Relaxed structures: Pnma NaMgF3(010) on I41/amd TiO2(101)

2 cells of NaMgF3(010) on 3 of TiO2(101), with [10-1] along [1-3-1]; the film is strained by +4.3% and −2.8% in the plane and −0.2% along its normal. The learned potential PET-MAD placed the film on the substrate, for up to three pairs of terminations. DFT then relaxed up to 6 Å on each side of the interface, with the rest of the substrate held and the rest of the film rigid, and the same atoms of each slab alone.

The interface (60 F, 20 Mg, 20 Na, 72 O and 36 Ti atoms), relaxed in r2SCAN+rVV10:
208
Lattice="-5.678 -5.1208 0 5.678 -5.1208 0 0 0 51.84" pbc="T T F"
O -0.004 -9.292 6.552
O -1.897 -4.171 6.552
O 1.888 -4.171 6.552
O -1.895 -7.179 7.185
O 1.89 -7.179 7.185
O -0.002 -2.058 7.185
Ti -0.004 -7.681 7.406
Ti -1.896 -2.56 7.406
Ti 1.889 -2.56 7.406
O -3.788 -5.726 7.956
O -0.003 -5.726 7.956
O 3.782 -5.726 7.956
Ti -1.901 -5.349 7.974
Ti 1.884 -5.349 7.974
Ti -0.009 -0.228 7.974
O -0.002 -8.616 8.915
O -1.895 -3.495 8.915
O 1.891 -3.495 8.915
O -1.894 -5.74 10.013
O 1.891 -5.74 10.013
O -0.001 -0.619 10.013
Ti 0.004 -9.104 10.81
Ti -1.888 -3.983 10.81
Ti 1.897 -3.983 10.81
O -3.785 -3.581 10.936
O 0 -3.581 10.936
O 3.785 -3.581 10.936
O 0 -7.223 11.492
O -1.893 -2.102 11.492
O 1.893 -2.102 11.492
Ti -1.893 -6.856 11.638
Ti 1.893 -6.856 11.638
Ti 0 -1.735 11.638
O 0 -10.133 12.371
O -1.893 -5.012 12.371
O 1.893 -5.012 12.371
O -1.893 -7.189 13.542
O 1.893 -7.189 13.542
O 0 -2.068 13.542
Ti -1.893 -5.345 14.276
Ti 1.893 -5.345 14.276
Ti 0 -0.224 14.276
O -3.785 -4.978 14.422
O 0 -4.978 14.422
O 3.785 -4.978 14.422
O 0 -8.622 15.009
O -1.893 -3.501 15.009
O 1.893 -3.501 15.009
Ti -1.893 -8.255 15.155
Ti 1.893 -8.255 15.155
Ti 0 -3.134 15.155
O -1.893 -6.411 15.888
O 1.893 -6.411 15.888
O 0 -1.291 15.888
O -3.785 -3.467 17.059
O 0 -3.467 17.059
O 3.785 -3.467 17.059
Ti -1.893 -6.744 17.793
Ti 1.893 -6.744 17.793
Ti 0 -1.623 17.793
O -3.785 -6.377 17.939
O 0 -6.377 17.939
O 3.785 -6.377 17.939
O 0 -10.021 18.526
O -1.893 -4.9 18.526
O 1.893 -4.9 18.526
Ti -3.785 -4.533 18.672
Ti 0 -4.533 18.672
Ti 3.785 -4.533 18.672
O -1.893 -7.81 19.405
O 1.893 -7.81 19.405
O 0 -2.69 19.405
O -3.785 -4.866 20.577
O 0 -4.866 20.577
O 3.785 -4.866 20.577
Ti -1.893 -8.143 21.31
Ti 1.893 -8.143 21.31
Ti 0 -3.022 21.31
O 0 -7.76 21.413
O -1.898 -2.673 21.452
O 1.901 -2.676 21.469
O -1.9 -6.305 22.048
O 0.002 -1.18 21.956
O 1.9 -6.305 22.056
Ti -3.791 -5.908 22.154
Ti 0 -5.932 22.151
Ti 3.798 -5.914 22.152
O -3.838 -4.101 22.936
O -0.011 -4.125 22.892
O 3.864 -4.127 22.926
O -3.912 -6.277 24.033
O 3.912 -6.321 24.048
O -0.012 -6.333 24.075
Ti 0.019 -4.436 24.81
Ti -3.784 -4.454 24.92
Ti 3.795 -4.481 24.902
O -1.901 -4.074 24.94
O 1.911 -4.097 24.874
O 0.004 -9.256 25.295
O -1.899 -7.707 25.405
O 0.031 -2.626 25.514
Ti 1.908 -2.191 25.531
O 1.88 -7.706 25.555
Ti -1.87 -2.187 25.585
Ti -0.018 -7.196 25.701
O -3.533 -5.666 26.389
O 3.54 -5.652 26.386
O 0.053 -5.458 26.399
F 1.79 -2.848 27.55
F -0.779 -7.614 27.64
F -1.335 -2.657 27.602
Mg 0.111 -4.053 28.116
F 1.795 -7.99 28.187
Mg -2.782 -6.394 28.239
Mg 2.993 -6.415 28.325
Mg 0.215 -9.079 28.466
F -1.458 -5.073 28.709
F 1.469 -5.314 28.76
F -4.344 -5.471 28.929
F 4.314 -5.012 28.851
F -2.465 -7.057 30.094
Na -0.148 -6.323 30.146
F 0.297 -3.404 30.056
F 3.256 -6.966 30.212
Na 2.67 -4.058 30.247
Na -2.985 -3.977 30.153
F 0.299 -8.463 30.283
Na -0.185 -1.261 30.339
F -1.501 -4.931 31.648
F -4.328 -5.456 31.729
F 1.333 -5.47 31.678
F 4.171 -4.912 31.76
Mg -2.655 -6.483 32.042
Mg 0.168 -3.921 32.033
Mg 0.181 -9.018 32.118
Mg 3.017 -6.476 32.092
F 1.852 -2.919 32.395
F 1.87 -8.024 32.491
F -0.997 -7.468 32.5
F -0.962 -2.363 32.453
F 0.002 -9.538 33.973
Na 0.546 -6.582 33.973
F -2.845 -5.976 33.973
F 2.833 -5.976 33.973
F 0.002 -4.417 33.973
Na -2.299 -3.813 33.972
Na 3.378 -3.813 33.972
Na 0.546 -1.461 33.973
F 1.867 -8.041 35.473
F -0.974 -7.481 35.471
F 1.867 -2.92 35.473
F -0.974 -2.36 35.471
Mg 0.182 -9.04 35.856
Mg -2.658 -6.48 35.856
Mg 3.02 -6.48 35.856
Mg 0.181 -3.92 35.856
F -4.342 -5.48 36.24
F 1.336 -5.48 36.24
F -1.504 -4.919 36.236
F 4.174 -4.919 36.236
F 0.365 -8.541 37.739
F -2.468 -6.982 37.739
F 3.21 -6.982 37.739
Na -0.183 -6.378 37.738
Na -3.014 -4.026 37.739
Na 2.664 -4.026 37.739
F 0.365 -3.421 37.739
Na -0.183 -1.258 37.738
F -4.342 -5.48 39.238
F 1.336 -5.48 39.238
F -1.504 -4.918 39.242
F 4.174 -4.918 39.242
Mg 0.182 -9.04 39.623
Mg -2.658 -6.479 39.622
Mg 3.021 -6.479 39.622
Mg 0.182 -3.919 39.623
F 1.867 -8.04 40.006
F -0.972 -7.479 40.008
F 1.867 -2.919 40.006
F -0.972 -2.358 40.008
F -0.003 -9.536 41.52
Na 0.553 -6.588 41.499
F -2.843 -5.983 41.52
F 2.835 -5.983 41.52
F -0.002 -4.415 41.52
Na -2.287 -3.808 41.499
Na 3.39 -3.808 41.499
Na 0.553 -1.468 41.499
F 1.881 -8.06 43.026
F -0.958 -7.457 43.027
F 1.881 -2.939 43.026
F -0.958 -2.336 43.027
Mg 0.172 -9.047 43.419
Mg -2.667 -6.47 43.419
Mg 3.011 -6.47 43.419
Mg 0.172 -3.927 43.419
F -4.367 -5.505 43.785
F 1.311 -5.505 43.785
F -1.528 -4.891 43.785
F 4.15 -4.891 43.785
Na -0.244 -6.502 45.13
Na -3.081 -3.895 45.133
Na 2.597 -3.895 45.133
Na -0.245 -1.382 45.13
F 0.383 -8.624 45.306
F -2.459 -6.891 45.308
F 3.219 -6.891 45.308
F 0.383 -3.503 45.306

The strained slab of Pnma NaMgF3(010) alone (60 F, 20 Mg and 20 Na atoms), relaxed in r2SCAN+rVV10:
100
Lattice="-5.678 -5.1208 0 5.678 -5.1208 0 0 0 30.72" pbc="T T F"
F 1.757 -7.954 6.641
F -1.082 -7.566 6.642
F 1.758 -2.832 6.64
F -1.084 -2.445 6.637
Mg 0.16 -8.953 7.103
Mg -2.679 -6.565 7.102
Mg 2.999 -6.566 7.102
Mg 0.16 -3.83 7.101
F -4.248 -5.363 7.376
F 1.43 -5.361 7.374
F -1.409 -5.034 7.374
F 4.269 -5.035 7.376
Na -0.145 -6.333 8.894
Na -2.985 -4.065 8.899
Na 2.693 -4.064 8.898
Na -0.148 -1.212 8.904
F 0.353 -8.517 8.983
F -2.485 -7.001 8.982
F 3.193 -7.003 8.982
F 0.353 -3.396 8.981
F 1.351 -5.469 10.448
F -4.327 -5.469 10.45
F -1.488 -4.929 10.452
F 4.19 -4.929 10.452
Mg 0.189 -9.035 10.87
Mg -2.649 -6.484 10.87
Mg 3.028 -6.484 10.87
Mg 0.189 -3.915 10.87
F 1.862 -8.031 11.271
F -0.978 -7.488 11.273
F 1.862 -2.911 11.27
F -0.977 -2.366 11.271
F 0.006 -9.541 12.762
Na 0.55 -6.585 12.763
F -2.841 -5.979 12.762
F 2.837 -5.979 12.762
F 0.006 -4.42 12.762
Na -2.296 -3.816 12.762
Na 3.382 -3.816 12.762
Na 0.549 -1.464 12.763
F 1.871 -8.044 14.263
F -0.97 -7.484 14.261
F 1.871 -2.923 14.263
F -0.97 -2.363 14.261
Mg 0.185 -9.043 14.646
Mg -2.654 -6.483 14.646
Mg 3.024 -6.483 14.646
Mg 0.185 -3.923 14.646
F -4.338 -5.483 15.03
F 1.34 -5.483 15.03
F -1.5 -4.922 15.026
F 4.178 -4.922 15.026
F 0.368 -8.544 16.529
F -2.464 -6.985 16.529
F 3.214 -6.985 16.529
Na -0.18 -6.381 16.528
Na -3.01 -4.029 16.529
Na 2.668 -4.029 16.529
F 0.369 -3.424 16.529
Na -0.179 -1.26 16.528
F -4.338 -5.483 18.028
F 1.339 -5.483 18.028
F -1.5 -4.921 18.032
F 4.178 -4.921 18.032
Mg 0.186 -9.043 18.412
Mg -2.654 -6.482 18.412
Mg 3.024 -6.482 18.412
Mg 0.186 -3.922 18.412
F 1.871 -8.043 18.795
F -0.969 -7.482 18.798
F 1.871 -2.922 18.795
F -0.969 -2.361 18.798
F 0.001 -9.539 20.31
Na 0.557 -6.591 20.289
F -2.839 -5.986 20.309
F 2.839 -5.986 20.309
F 0.001 -4.418 20.31
Na -2.284 -3.812 20.289
Na 3.394 -3.812 20.289
Na 0.557 -1.471 20.289
F 1.885 -8.063 21.816
F -0.954 -7.46 21.816
F 1.885 -2.942 21.816
F -0.954 -2.339 21.816
Mg 0.176 -9.05 22.209
Mg -2.663 -6.473 22.209
Mg 3.015 -6.473 22.209
Mg 0.176 -3.93 22.209
F -4.363 -5.508 22.575
F 1.315 -5.508 22.575
F -1.524 -4.894 22.575
F 4.154 -4.894 22.575
Na -0.241 -6.505 23.919
Na -3.077 -3.898 23.922
Na 2.601 -3.898 23.922
Na -0.241 -1.385 23.919
F 0.387 -8.627 24.096
F -2.455 -6.894 24.098
F 3.223 -6.894 24.098
F 0.387 -3.506 24.096

The interface (60 F, 20 Mg, 20 Na, 72 O and 36 Ti atoms), relaxed in r2SCAN+rVV10:
208
Lattice="-5.678 -5.1208 0 5.678 -5.1208 0 0 0 51.84" pbc="T T F"
O -0.004 -9.292 6.538
O -1.897 -4.171 6.538
O 1.888 -4.171 6.538
O -1.895 -7.179 7.171
O 1.89 -7.179 7.171
O -0.002 -2.058 7.171
Ti -0.004 -7.681 7.393
Ti -1.896 -2.56 7.393
Ti 1.889 -2.56 7.393
O -3.788 -5.726 7.942
O -0.003 -5.726 7.942
O 3.782 -5.726 7.942
Ti -1.901 -5.349 7.96
Ti 1.884 -5.349 7.96
Ti -0.009 -0.228 7.96
O -0.002 -8.616 8.902
O -1.895 -3.495 8.902
O 1.891 -3.495 8.902
O -1.894 -5.74 9.999
O 1.891 -5.74 9.999
O -0.001 -0.619 9.999
Ti 0.004 -9.104 10.796
Ti -1.888 -3.983 10.796
Ti 1.897 -3.983 10.796
O -3.785 -3.581 10.922
O 0 -3.581 10.922
O 3.785 -3.581 10.922
O 0 -7.223 11.478
O -1.893 -2.102 11.478
O 1.893 -2.102 11.478
Ti -1.893 -6.856 11.624
Ti 1.893 -6.856 11.624
Ti 0 -1.735 11.624
O 0 -10.133 12.357
O -1.893 -5.012 12.357
O 1.893 -5.012 12.357
O -1.893 -7.189 13.528
O 1.893 -7.189 13.528
O 0 -2.068 13.528
Ti -1.893 -5.345 14.262
Ti 1.893 -5.345 14.262
Ti 0 -0.224 14.262
O -3.785 -4.978 14.408
O 0 -4.978 14.408
O 3.785 -4.978 14.408
O 0 -8.622 14.995
O -1.893 -3.501 14.995
O 1.893 -3.501 14.995
Ti -1.893 -8.255 15.141
Ti 1.893 -8.255 15.141
Ti 0 -3.134 15.141
O -1.893 -6.411 15.874
O 1.893 -6.411 15.874
O 0 -1.291 15.874
O -3.785 -3.467 17.046
O 0 -3.467 17.046
O 3.785 -3.467 17.046
Ti -1.893 -6.744 17.779
Ti 1.893 -6.744 17.779
Ti 0 -1.623 17.779
O -3.785 -6.377 17.925
O 0 -6.377 17.925
O 3.785 -6.377 17.925
O 0 -10.021 18.512
O -1.893 -4.9 18.512
O 1.893 -4.9 18.512
Ti -3.785 -4.533 18.658
Ti 0 -4.533 18.658
Ti 3.785 -4.533 18.658
O -1.893 -7.81 19.392
O 1.893 -7.81 19.392
O 0 -2.69 19.392
O -3.785 -4.866 20.563
O 0 -4.866 20.563
O 3.785 -4.866 20.563
Ti -1.893 -8.143 21.296
Ti 1.893 -8.143 21.296
Ti 0 -3.022 21.296
O 0.008 -7.788 21.445
O 1.887 -2.66 21.434
O -1.89 -2.635 21.413
O -1.889 -6.305 21.995
O 1.887 -6.301 22.027
O 0.004 -1.181 22.046
Ti -3.779 -5.924 22.15
Ti -0.002 -5.916 22.157
Ti 3.784 -5.921 22.153
O -3.714 -4.111 22.905
O -0.046 -4.113 22.915
O 3.78 -4.094 22.884
O -3.727 -6.311 24.053
O -0.038 -6.31 24.066
O 3.75 -6.274 24.062
Ti -3.782 -4.405 24.846
Ti 3.794 -4.369 24.821
O 0.026 -9.115 24.86
Ti 0 -4.411 24.88
O 1.882 -4.021 24.932
O -1.891 -4.048 25.142
O 1.918 -7.666 25.62
Ti 0.03 -7.25 25.646
O -0.021 -2.523 25.578
Ti 1.879 -2.12 25.646
O -1.892 -7.737 25.711
Ti -1.896 -2.017 25.694
O -3.862 -5.535 26.359
O 0.067 -5.546 26.378
O 3.891 -5.409 26.37
Na -2.132 -4.563 27.566
F 0.354 -8.258 27.686
F 1.463 -2.882 27.702
F -1.838 -2.331 27.761
Na 3.586 -3.636 27.94
Na 0.277 -0.947 27.896
F -1.77 -6.63 28.099
Na 0.454 -6.23 28.428
F 2.12 -5.132 29.234
F -3.72 -5.184 29.347
F 4.794 -4.81 29.358
F -0.759 -4.644 29.453
Mg 3.624 -6.368 29.636
Mg 0.936 -3.59 29.65
Mg 0.738 -8.836 29.701
Mg -2.05 -6.189 29.883
F -0.307 -2.118 30.037
F 2.31 -7.718 30.068
F -0.384 -7.285 30.274
F 2.511 -2.625 30.278
F 0.61 -9.345 31.632
F 3.488 -5.865 31.595
F 0.702 -4.164 31.607
Na -1.607 -3.524 31.598
Na 1.186 -6.364 31.709
F -2.238 -5.644 31.705
Na 4.004 -3.674 31.664
Na 1.161 -1.248 31.673
F 2.507 -7.833 33.152
F -0.333 -7.273 33.151
F 2.507 -2.713 33.152
F -0.333 -2.152 33.151
Mg 0.822 -8.833 33.535
Mg -2.018 -6.272 33.535
Mg 3.66 -6.273 33.535
Mg 0.822 -3.712 33.535
F -3.702 -5.273 33.919
F 1.976 -5.273 33.919
F -0.864 -4.712 33.916
F 4.814 -4.712 33.916
F 1.005 -8.334 35.418
F -1.828 -6.775 35.419
Na 0.457 -6.171 35.417
Na -2.373 -3.818 35.418
Na 3.305 -3.818 35.418
F 1.005 -3.213 35.418
F -1.828 -1.654 35.419
Na 0.457 -1.05 35.417
F -3.702 -5.273 36.917
F 1.976 -5.273 36.917
F -0.864 -4.71 36.921
F 4.814 -4.71 36.921
Mg 0.823 -8.832 37.302
Mg -2.017 -6.271 37.302
Mg 3.661 -6.272 37.302
Mg 0.823 -3.711 37.302
F 2.507 -7.833 37.685
F -0.332 -7.272 37.687
F 2.507 -2.712 37.685
F -0.332 -2.151 37.687
F 0.642 -9.331 39.186
Na -1.659 -8.726 39.185
Na 1.186 -6.374 39.186
F -2.205 -5.769 39.185
F 3.473 -5.769 39.185
F 0.643 -4.21 39.186
Na -1.659 -3.606 39.185
Na 1.186 -1.254 39.186
F 2.497 -7.821 40.681
F -0.342 -7.278 40.68
F 2.497 -2.7 40.681
F -0.342 -2.157 40.68
Mg 0.825 -8.828 41.075
Mg -2.015 -6.271 41.075
Mg 3.663 -6.271 41.075
Mg 0.825 -3.707 41.075
F -3.692 -5.26 41.493
F 1.986 -5.26 41.493
F -0.85 -4.721 41.492
F 4.828 -4.721 41.492
F 0.986 -8.314 42.964
F -1.856 -6.786 42.964
F 3.822 -6.786 42.964
Na 0.483 -6.131 43.032
Na -2.356 -3.848 43.034
Na 3.321 -3.848 43.034
F 0.986 -3.193 42.964
Na 0.483 -1.01 43.032
F -3.617 -5.157 44.581
F 2.061 -5.157 44.581
F -0.779 -4.822 44.579
F 4.899 -4.822 44.579
Mg 0.796 -8.745 44.843
Mg -2.043 -6.355 44.842
Mg 3.635 -6.355 44.842
Mg 0.796 -3.624 44.843
F 2.39 -7.739 45.317
F -0.449 -7.36 45.322
F 2.39 -2.619 45.317
F -0.449 -2.239 45.322

The strained slab of Pnma NaMgF3(010) alone (60 F, 20 Mg and 20 Na atoms), relaxed in r2SCAN+rVV10:
100
Lattice="-5.678 -5.1208 0 5.678 -5.1208 0 0 0 30.72" pbc="T T F"
F 1.036 -8.418 6.626
F -1.803 -6.703 6.625
F 3.875 -6.704 6.626
F 1.036 -3.305 6.625
Na 0.407 -6.307 6.787
Na -2.433 -3.696 6.789
Na 3.245 -3.696 6.787
Na 0.406 -1.193 6.79
F -3.726 -5.314 8.145
F 1.952 -5.316 8.15
F 4.79 -4.69 8.148
F -0.889 -4.689 8.15
Mg 0.819 -8.85 8.506
Mg -2.021 -6.276 8.507
Mg 3.658 -6.276 8.508
Mg 0.819 -3.731 8.508
F 2.529 -7.864 8.91
F -0.311 -7.262 8.909
F 2.528 -2.743 8.907
F -0.309 -2.141 8.908
F 0.643 -9.34 10.411
Na -1.637 -8.737 10.424
Na 1.202 -6.393 10.424
F -2.2 -5.788 10.412
F 3.481 -5.787 10.412
F 0.642 -4.22 10.412
Na -1.637 -3.617 10.425
Na 1.201 -1.27 10.427
F 2.514 -7.845 11.926
F -0.327 -7.285 11.924
F 2.513 -2.724 11.926
F -0.327 -2.164 11.924
Mg 0.828 -8.845 12.309
Mg -2.012 -6.284 12.309
Mg 3.666 -6.284 12.309
Mg 0.828 -3.724 12.309
F -3.695 -5.284 12.693
F 1.983 -5.284 12.693
F -0.858 -4.723 12.69
F 4.82 -4.723 12.69
F 1.011 -8.346 14.192
F -1.822 -6.786 14.193
Na 0.463 -6.183 14.191
Na -2.367 -3.83 14.192
Na 3.311 -3.83 14.192
F 1.011 -3.225 14.192
F -1.822 -1.665 14.193
Na 0.463 -1.062 14.191
F -3.696 -5.285 15.691
F 1.982 -5.285 15.691
F -0.858 -4.722 15.695
F 4.82 -4.722 15.695
Mg 0.829 -8.844 16.076
Mg -2.011 -6.283 16.075
Mg 3.667 -6.283 16.075
Mg 0.829 -3.723 16.076
F 2.513 -7.844 16.459
F -0.326 -7.283 16.461
F 2.514 -2.724 16.459
F -0.326 -2.162 16.461
F 0.649 -9.342 17.959
Na -1.653 -8.738 17.959
Na 1.192 -6.386 17.96
F -2.199 -5.781 17.959
F 3.479 -5.781 17.959
F 0.649 -4.221 17.959
Na -1.653 -3.617 17.959
Na 1.192 -1.265 17.96
F 2.503 -7.832 19.455
F -0.336 -7.289 19.454
F 2.503 -2.711 19.455
F -0.336 -2.168 19.454
Mg 0.831 -8.839 19.849
Mg -2.009 -6.283 19.849
Mg 3.669 -6.283 19.849
Mg 0.831 -3.718 19.849
F -3.686 -5.271 20.267
F 1.992 -5.272 20.267
F -0.844 -4.733 20.265
F 4.834 -4.733 20.265
F 0.992 -8.325 21.738
F -1.85 -6.798 21.738
F 0.992 -3.205 21.738
F -1.85 -1.677 21.738
Na 0.489 -6.143 21.806
Na -2.35 -3.86 21.807
Na 3.328 -3.86 21.807
Na 0.489 -1.022 21.806
F -3.611 -5.168 23.355
F 2.067 -5.168 23.355
F -0.773 -4.833 23.352
F 4.905 -4.833 23.352
Mg 0.802 -8.757 23.617
Mg -2.037 -6.366 23.616
Mg 3.641 -6.366 23.616
Mg 0.802 -3.636 23.617
F 2.396 -7.751 24.091
F -0.443 -7.371 24.096
F 2.396 -2.63 24.091
F -0.443 -2.25 24.096
